Relaxed structures: Pnma GdAlO3(100) on Ia-3 Lu2O3(110)

2 cells of GdAlO3(100) on 1 of Lu2O3(110), with [01-1] along [1-1-1]; the film is strained by −1.8% and −2.2% in the plane and +2.2% along its normal. The learned potential PET-MAD placed the film on the substrate, for up to three pairs of terminations. DFT then relaxed up to 6 Å on each side of the interface, with the rest of the substrate held and the rest of the film rigid, and the same atoms of each slab alone.

The interface (28 Al, 28 Gd, 40 Lu and 144 O atoms), relaxed in r2SCAN+rVV10:
240
Lattice="8.8676 0 0 -2.9559 8.3605 0 0 0 50.4" pbc="T T F"
O 4.967 0.748 6.901
O 5.231 7.742 6.902
Lu 1.667 4.94 6.974
O 3.803 4.956 6.979
O -0.438 5.33 7.069
Lu 4.214 2.812 7.166
O 1.951 2.932 7.243
Lu -1.708 7.018 7.187
Lu 7.052 1.133 7.346
O 6.278 3.157 7.294
Lu 4.241 6.384 8.48
O -0.742 8.266 8.511
O 1.949 6.173 8.641
Lu -1.437 4.136 8.732
O -0.464 2.188 8.796
Lu 1.444 8.334 8.815
O 6.373 6.112 8.909
Lu 1.635 1.945 9.113
O 6.568 0.085 9.172
O 3.904 2.103 9.156
O 6.369 3.146 10.522
O 3.954 5.439 10.494
Lu -1.287 7.152 10.473
O -0.446 5.077 10.615
Lu 7.564 1.327 10.685
Lu 1.678 5.506 10.707
O 1.973 3.367 10.775
O 0.82 0.745 10.871
Lu 4.249 3.291 10.922
O 0.807 7.6 10.858
O 3.788 8.356 12.196
Lu 7.194 4.319 12.276
O -2.252 6.504 12.281
O 3.659 1.77 12.431
Lu 1.478 2.09 12.516
Lu 4.434 6.27 12.516
O -0.704 2.41 12.601
O 5.079 4.185 12.836
O 2.252 6.037 12.751
Lu 1.674 8.222 12.756
Lu 7.586 0.906 14.086
O 0.971 0.819 14.247
O 2.123 3.41 14.162
O -0.832 4.946 14.17
Lu 4.238 2.858 14.326
Lu -1.674 7.038 14.326
O 0.449 7.459 14.405
O 5.463 1.048 14.49
O 4.941 7.134 14.482
Lu 1.282 5.364 14.566
O 5.208 4.094 15.816
O 7.896 2.046 15.901
Lu 1.282 2.229 15.896
Lu 4.434 0 16.136
Lu -1.478 4.18 16.136
O 2.507 6.411 16.051
O 3.405 1.95 16.221
Lu 4.63 6.132 16.376
O -1.985 6.315 16.371
O 0.703 4.267 16.456
Lu 4.63 2.997 17.706
O 0.971 1.226 17.79
O 0.449 7.312 17.782
O 5.463 0.901 17.867
Lu 7.586 1.322 17.946
Lu 1.674 5.503 17.946
O 4.941 7.541 18.025
O 6.744 3.414 18.102
O 3.788 4.951 18.11
Lu -1.674 7.454 18.186
O 0.819 4.176 19.418
Lu 4.229 0.149 19.517
O 3.666 2.325 19.524
Lu 1.474 2.09 19.725
O 6.624 5.948 19.685
Lu 4.452 6.266 19.76
O 2.272 6.611 19.818
O 8.152 1.841 19.988
Lu -1.276 4.024 19.967
O -0.852 8.358 20.09
Lu 1.718 5.115 21.302
O 5.047 0.806 21.428
O 3.948 4.998 21.469
O 5.085 7.56 21.47
Lu 4.23 2.87 21.597
O 6.345 3.278 21.65
Lu -1.674 7.024 21.63
O 2.038 2.981 21.652
O -0.435 5.221 21.719
Lu 7.186 1.148 21.862
O 2.025 6.285 23.011
O -0.701 8.29 23.015
O -0.388 2.284 23.058
Lu -1.398 4.117 23.205
Lu 4.175 6.462 23.16
Lu 1.476 8.277 23.302
Lu 1.613 1.859 23.354
O 6.341 5.978 23.571
O 6.597 0.108 23.757
O 3.821 2.213 23.766
O 1.386 2.267 25.449
O -1.321 4.131 25.391
O 4.229 6.272 25.358
O 1.497 8.267 25.452
Gd 6.434 6.064 25.805
Gd 3.581 1.929 25.963
O 7.784 1.641 26.25
O 1.779 5.726 26.265
Gd 3.551 8.198 26.295
O 5.14 4.139 26.365
O -0.814 8.355 26.384
Al 0.592 0.994 26.532
Al 6.619 3.006 26.523
Al 3.491 5.143 26.536
Al 0.652 7.144 26.556
Gd 0.541 3.957 26.713
O 5.42 1.863 27.422
O -0.566 6.044 27.438
O 5.804 7.819 27.373
O 2.883 3.645 27.47
O 7.316 3.648 28.048
O 3.91 6.019 28.03
O 0.945 1.871 28.061
O 1.347 7.812 28.06
Gd 4.957 3.925 28.784
Gd -0.972 8.095 28.773
O 6.693 0.112 28.948
O 0.796 4.32 29.007
Al 4.983 7.135 29.031
Al 5.015 0.837 29.052
Al 2.047 2.945 29.115
Al -0.916 5.044 29.101
O 3.313 1.593 29.169
O 6.255 5.782 29.18
Gd 7.962 1.915 29.425
Gd 2.095 6.148 29.426
O 5.627 2.244 30.206
O 3.158 3.989 30.223
O -0.297 6.433 30.22
O -2.772 8.182 30.197
O 1.185 2.247 30.686
O -1.289 3.991 30.681
O 4.136 6.428 30.678
O 1.674 8.172 30.685
Gd 3.561 1.96 31.504
Gd 6.517 6.141 31.504
O 7.703 1.534 31.691
O 1.792 5.714 31.691
Al 0.565 0.857 31.798
Al 6.477 2.947 31.798
Al 3.52 5.037 31.798
Al 0.565 7.127 31.798
O 2.294 0.178 31.905
O 5.25 4.359 31.905
Gd 0.523 3.932 32.09
Gd 3.479 8.112 32.09
O 5.338 1.898 32.925
O 2.94 3.614 32.935
O -0.574 6.078 32.925
O 5.896 7.794 32.935
O 0.905 1.899 33.365
O 7.372 3.614 33.358
O 3.861 6.079 33.365
O 1.46 7.794 33.358
Gd 4.957 3.932 34.203
Gd -0.955 8.112 34.203
O 6.728 0.179 34.386
O 0.816 4.359 34.386
Al 4.998 0.856 34.494
Al 2.043 2.946 34.493
Al -0.913 5.036 34.494
Al 4.998 7.127 34.493
O 3.269 1.533 34.603
O 6.225 5.713 34.603
Gd 7.995 1.96 34.788
Gd 2.083 6.14 34.788
O 5.581 2.278 35.631
O 3.179 3.993 35.625
O -0.331 6.458 35.631
O -2.733 8.174 35.625
O 1.146 2.278 36.054
O -1.255 3.994 36.064
O 4.101 6.458 36.054
O 1.701 8.174 36.064
Gd 3.561 1.96 36.899
Gd 6.517 6.141 36.899
O 7.703 1.534 37.085
O 1.792 5.714 37.085
Al 0.565 0.857 37.193
Al 6.477 2.947 37.192
Al 3.52 5.037 37.193
Al 0.565 7.127 37.192
O 2.294 0.178 37.299
O 5.25 4.359 37.299
Gd 0.523 3.932 37.484
Gd 3.479 8.112 37.484
O 5.338 1.895 38.283
O 2.906 3.613 38.284
O -0.573 6.076 38.283
O 5.862 7.793 38.284
O 0.912 1.904 38.762
O 7.345 3.624 38.761
O 3.868 6.084 38.762
O 1.433 7.804 38.761
Gd 4.965 3.948 39.538
Gd -0.947 8.129 39.538
O 6.716 0.154 39.793
O 0.805 4.334 39.793
Al 4.984 0.861 39.888
Al 2.05 2.937 39.888
Al -0.927 5.041 39.888
Al 5.006 7.117 39.888
O 3.273 1.553 40.006
O 6.229 5.733 40.006
Gd 8.019 1.995 40.206
Gd 2.107 6.176 40.206
O 5.644 2.283 40.907
O 3.171 4.033 40.908
O -0.268 6.464 40.907
O -2.741 8.213 40.908
O 1.186 2.244 41.495
O -1.292 3.995 41.493
O 4.141 6.424 41.495
O 1.664 8.176 41.493
Gd 3.535 1.925 42.361
Gd 6.491 6.105 42.361
Al 0.563 0.704 42.481
Al 6.332 2.895 42.479
Al 3.519 4.884 42.481
Al 0.421 7.075 42.479
O 7.844 1.749 42.599
O 1.932 5.929 42.599
O 2.288 0.159 42.785
O 5.244 4.339 42.785
Gd 0.622 4.075 42.864
Gd 3.578 8.255 42.864
O 5.418 1.671 43.481
O 2.668 3.616 43.483
O -0.494 5.851 43.481
O 5.624 7.796 43.483

The strained slab of Pnma GdAlO3(100) alone (28 Al, 28 Gd and 84 O atoms), relaxed in r2SCAN+rVV10:
140
Lattice="8.8676 0 0 -2.9559 8.3605 0 0 0 32" pbc="T T F"
O 4.565 0.03 6.96
O 1.418 2.256 6.96
O -1.346 4.21 6.96
O 4.374 6.436 6.96
Gd 3.482 1.837 7.582
Gd 6.438 6.017 7.582
O 7.731 1.574 7.684
O 1.819 5.754 7.684
O 5.09 4.109 7.828
O -0.822 8.29 7.828
Al 0.579 1.008 7.976
Al 6.625 3.003 7.976
Al 3.534 5.188 7.976
Al 0.714 7.183 7.976
Gd 0.553 3.965 8.1
Gd 3.509 8.145 8.1
O 5.419 1.898 8.992
O 2.895 3.683 8.992
O -0.492 6.078 8.992
O 5.851 7.864 8.992
O 0.955 1.863 9.537
O 7.306 3.642 9.537
O 3.91 6.044 9.537
O 1.395 7.822 9.537
Gd 4.941 3.899 10.273
Gd -0.971 8.079 10.273
O 6.701 0.118 10.499
O 0.789 4.298 10.499
Al 5.014 0.848 10.593
O 3.308 1.589 10.645
Al 2.04 2.951 10.592
Al -0.897 5.028 10.593
O 6.264 5.769 10.645
Al 4.996 7.132 10.592
Gd 7.987 1.936 10.921
Gd 2.075 6.116 10.921
O 5.618 2.243 11.732
O 3.154 3.983 11.731
O -0.294 6.423 11.732
O -2.757 8.164 11.731
O 1.187 2.24 12.183
O -1.286 3.985 12.183
O 4.142 6.42 12.183
O 1.67 8.165 12.183
Gd 3.564 1.956 13.01
Gd 6.52 6.136 13.01
O 7.707 1.529 13.196
O 1.795 5.709 13.196
Al 0.568 0.852 13.304
Al 6.48 2.942 13.304
Al 3.524 5.032 13.304
Al 0.568 7.122 13.304
O 2.297 0.173 13.411
O 5.253 4.354 13.411
Gd 0.526 3.926 13.595
Gd 3.482 8.107 13.595
O 5.341 1.893 14.431
O 2.943 3.609 14.441
O -0.57 6.073 14.431
O 5.899 7.789 14.441
O 0.909 1.894 14.871
O 7.375 3.608 14.864
O 3.865 6.074 14.871
O 1.463 7.789 14.864
Gd 4.96 3.927 15.708
Gd -0.951 8.107 15.708
O 6.731 0.174 15.891
O 0.82 4.354 15.891
Al 5.002 0.851 16
Al 2.046 2.941 15.999
Al -0.91 5.031 16
Al 5.002 7.122 15.999
O 3.273 1.528 16.109
O 6.229 5.708 16.109
Gd 7.998 1.955 16.294
Gd 2.087 6.135 16.294
O 5.584 2.273 17.137
O 3.182 3.988 17.13
O -0.327 6.453 17.137
O -2.729 8.169 17.13
O 1.149 2.273 17.56
O -1.251 3.989 17.57
O 4.105 6.453 17.56
O 1.704 8.169 17.57
Gd 3.564 1.956 18.404
Gd 6.52 6.136 18.404
O 7.707 1.529 18.591
O 1.795 5.709 18.591
Al 0.568 0.852 18.698
Al 6.48 2.942 18.698
Al 3.524 5.032 18.698
Al 0.568 7.122 18.698
O 2.297 0.173 18.805
O 5.253 4.354 18.805
Gd 0.526 3.926 18.99
Gd 3.482 8.107 18.99
O 5.342 1.89 19.789
O 2.909 3.608 19.789
O -0.57 6.071 19.789
O 5.865 7.788 19.789
O 0.915 1.899 20.268
O 7.348 3.619 20.267
O 3.871 6.079 20.268
O 1.436 7.799 20.267
Gd 4.969 3.943 21.044
Gd -0.943 8.123 21.044
O 6.72 0.149 21.299
O 0.808 4.329 21.299
Al 4.988 0.856 21.394
Al 2.054 2.932 21.394
Al -0.924 5.036 21.394
Al 5.01 7.112 21.394
O 3.276 1.548 21.511
O 6.232 5.728 21.511
Gd 8.022 1.99 21.712
Gd 2.11 6.171 21.712
O 5.648 2.278 22.413
O 3.174 4.028 22.414
O -0.264 6.459 22.413
O -2.738 8.208 22.414
O 1.189 2.239 23
O -1.289 3.99 22.998
O 4.145 6.419 23
O 1.667 8.171 22.998
Gd 3.538 1.92 23.867
Gd 6.494 6.1 23.867
Al 0.566 0.699 23.987
Al 6.336 2.89 23.985
Al 3.522 4.879 23.987
Al 0.424 7.07 23.985
O 7.848 1.744 24.105
O 1.936 5.924 24.105
O 2.291 0.153 24.291
O 5.247 4.334 24.291
Gd 0.626 4.07 24.369
Gd 3.582 8.25 24.369
O 5.421 1.666 24.987
O 2.672 3.611 24.989
O -0.49 5.846 24.987
O 5.628 7.791 24.989

The interface (28 Al, 28 Gd, 40 Lu and 144 O atoms), relaxed in r2SCAN+rVV10:
240
Lattice="8.8676 0 0 -2.9559 8.3605 0 0 0 50.4" pbc="T T F"
O 0.826 4.126 6.821
O 3.718 2.289 6.904
O 6.438 5.718 7.043
Lu 4.181 0.213 7.051
O 2.374 6.754 7.062
Lu 1.488 2.146 7.225
Lu 4.46 6.322 7.262
O 2.187 0.006 7.444
O 8.203 1.874 7.412
Lu -1.201 4.028 7.403
Lu 1.667 5.172 8.493
O 5.077 0.771 8.832
O 3.911 5.049 8.804
Lu -1.661 7.018 8.822
O 5.08 7.588 8.774
Lu 4.254 2.891 8.908
O 1.996 2.998 9.102
O 6.369 3.281 9.07
O -0.438 5.22 9.059
Lu 7.225 1.225 9.167
O -0.718 8.261 10.423
O 1.968 6.208 10.501
Lu 4.228 6.411 10.55
O -0.435 2.232 10.695
Lu -1.466 4.191 10.767
O 6.359 6.129 10.842
Lu 1.472 8.357 10.782
Lu 1.685 1.959 10.994
O 3.935 2.155 11.001
O 6.63 0.071 11.107
O 6.361 3.132 12.429
O 3.927 5.407 12.437
Lu -1.282 7.177 12.352
O -0.449 5.082 12.514
Lu 7.586 1.322 12.593
Lu 1.674 5.503 12.593
O 1.985 3.361 12.672
O 0.832 7.595 12.748
O 0.832 0.77 12.756
Lu 4.238 3.274 12.833
O 3.788 8.356 14.083
Lu 7.194 4.319 14.163
O -2.252 6.504 14.168
O 3.659 1.77 14.318
Lu 1.478 2.09 14.403
Lu 4.434 6.27 14.403
O -0.704 2.41 14.488
O 2.252 6.037 14.638
Lu 1.674 8.222 14.643
O 5.079 4.185 14.723
Lu 7.586 0.906 15.973
O 2.123 3.41 16.049
O 0.971 0.819 16.134
O -0.832 4.946 16.057
Lu 4.238 2.858 16.213
Lu -1.674 7.038 16.213
O 0.449 7.459 16.292
O 5.463 1.048 16.377
O 4.941 7.134 16.369
Lu 1.282 5.364 16.453
O 5.208 4.094 17.703
O 7.896 2.046 17.788
Lu 1.282 2.229 17.783
O 2.507 6.411 17.938
Lu 4.434 0 18.023
Lu -1.478 4.18 18.023
O 3.405 1.95 18.108
O 0.703 4.267 18.343
Lu 4.63 6.132 18.263
O -1.985 6.315 18.258
Lu 4.636 2.998 19.593
O 0.988 1.229 19.685
O 0.432 7.297 19.661
O 5.464 0.904 19.754
Lu 7.591 1.32 19.803
Lu 1.685 5.496 19.839
O 4.93 7.545 19.917
O 6.763 3.416 19.969
O 3.802 4.967 20.008
Lu -1.705 7.461 20.043
O 3.604 2.291 21.349
Lu 4.213 0.13 21.39
O 0.907 4.134 21.371
O 6.555 5.971 21.545
Lu 1.48 2.071 21.689
Lu 4.376 6.221 21.717
O 2.226 6.601 21.723
O 8.209 1.784 21.831
Lu -1.275 4.051 21.885
O -0.841 8.352 21.985
O 6.348 3.139 23.239
O 3.791 4.891 23.193
Lu 1.639 5.072 23.211
O 5.004 0.733 23.275
Lu 4.297 2.869 23.341
Lu -1.625 6.982 23.312
Lu 6.999 1.136 23.437
O -0.474 5.301 23.494
O 5.133 7.506 23.686
O 1.976 2.859 23.822
O 1.387 5.292 25.446
O 7.167 1.116 25.545
O 4.468 2.919 25.536
O -1.428 7.208 25.473
Gd 2.287 3.284 25.979
Gd 5.24 7.49 25.95
O 6.98 3.641 26.339
O 1.039 7.789 26.347
O 0.677 1.027 26.477
O 3.696 5.21 26.475
Al 2.29 0.048 26.607
Al -0.774 2.229 26.63
Al 5.261 4.203 26.58
Gd -0.597 5.415 26.596
Al 2.219 6.388 26.593
Gd 5.244 1.21 26.758
O 2.935 1.544 27.546
O 0.451 3.33 27.515
O 5.923 5.74 27.502
O 3.406 7.513 27.515
O 7.387 1.569 28.147
O 4.896 3.325 28.13
O 1.494 5.737 28.109
O -1.028 7.513 28.118
Gd 3.853 5.46 28.843
Gd 0.878 1.273 28.869
O -0.858 5.079 29.031
O 5.034 0.882 29.082
Al -2.121 6.424 29.136
Al 6.742 0.166 29.184
Al 3.786 2.256 29.184
Al 0.832 4.348 29.153
O 2.533 3.614 29.268
O 5.482 7.785 29.264
Gd 6.722 3.276 29.51
Gd 0.791 7.42 29.507
O 2.677 1.207 30.306
O 0.209 2.954 30.296
O 5.645 5.38 30.29
O 3.168 7.125 30.297
O 7.117 1.206 30.77
O 4.649 2.95 30.768
O 1.2 5.39 30.762
O -1.262 7.128 30.76
Gd 2.27 3.237 31.59
Gd 5.226 7.418 31.59
O 6.995 3.664 31.776
O 1.084 7.844 31.776
Al 2.311 0.161 31.884
Al -0.645 2.251 31.883
Al 5.266 4.341 31.884
Al 2.31 6.431 31.883
O 0.581 0.839 31.99
O 3.537 5.019 31.99
Gd 5.308 1.266 32.175
Gd -0.604 5.447 32.175
O 2.891 1.584 33.021
O 0.493 3.3 33.01
O 5.847 5.764 33.021
O 3.449 7.48 33.01
O 7.327 1.584 33.444
O 1.415 5.765 33.444
O 4.926 3.299 33.451
O -0.986 7.479 33.451
Gd 0.874 1.266 34.288
Gd 3.83 5.446 34.288
O 5.015 0.839 34.471
O -0.897 5.019 34.471
Al 6.744 0.161 34.58
Al 3.788 2.252 34.579
Al 0.833 4.342 34.58
Al -2.123 6.432 34.579
O 2.562 3.665 34.688
O 5.518 7.845 34.688
Gd 6.704 3.238 34.873
Gd 0.792 7.418 34.873
O 2.652 1.204 35.71
O 0.25 2.92 35.717
O 5.608 5.385 35.71
O 3.206 7.1 35.717
O 7.086 1.204 36.149
O 4.685 2.92 36.14
O 1.174 5.384 36.149
O -1.226 7.1 36.14
Gd 2.27 3.237 36.984
Gd 5.226 7.418 36.984
O 6.995 3.664 37.17
O 1.084 7.844 37.17
Al 2.311 0.161 37.278
Al -0.645 2.251 37.278
Al 5.266 4.341 37.278
Al 2.31 6.431 37.278
O 0.581 0.839 37.385
O 3.537 5.019 37.385
Gd 5.308 1.266 37.569
Gd -0.604 5.447 37.569
O 2.925 1.585 38.369
O 0.493 3.302 38.368
O 5.881 5.765 38.369
O 3.448 7.483 38.368
O 7.354 1.574 38.846
O 4.919 3.294 38.848
O 1.442 5.754 38.846
O -0.992 7.474 38.848
Gd 0.866 1.25 39.624
Gd 3.822 5.43 39.624
O 5.026 0.864 39.878
O -0.885 5.044 39.878
Al 6.758 0.157 39.974
Al 3.781 2.261 39.974
Al 0.846 4.337 39.974
Al -2.131 6.441 39.974
O 2.558 3.645 40.091
O 5.514 7.825 40.091
Gd 6.68 3.203 40.292
Gd 0.768 7.383 40.292
O 2.661 1.165 40.994
O 0.187 2.914 40.992
O 5.616 5.345 40.994
O 3.143 7.095 40.992
O 7.123 1.202 41.578
O 4.645 2.954 41.58
O 1.211 5.383 41.578
O -1.266 7.134 41.58
Gd 2.296 3.273 42.447
Gd 5.252 7.453 42.447
Al 2.312 0.313 42.567
Al -0.501 2.303 42.565
Al 5.268 4.494 42.567
Al 2.455 6.483 42.565
O 6.854 3.449 42.684
O 0.943 7.63 42.684
O 0.587 0.859 42.871
Gd 5.209 1.123 42.949
O 3.543 5.039 42.871
Gd -0.703 5.303 42.949
O 3.163 1.582 43.569
O 0.413 3.527 43.567
O 6.118 5.762 43.569
O 3.369 7.707 43.567
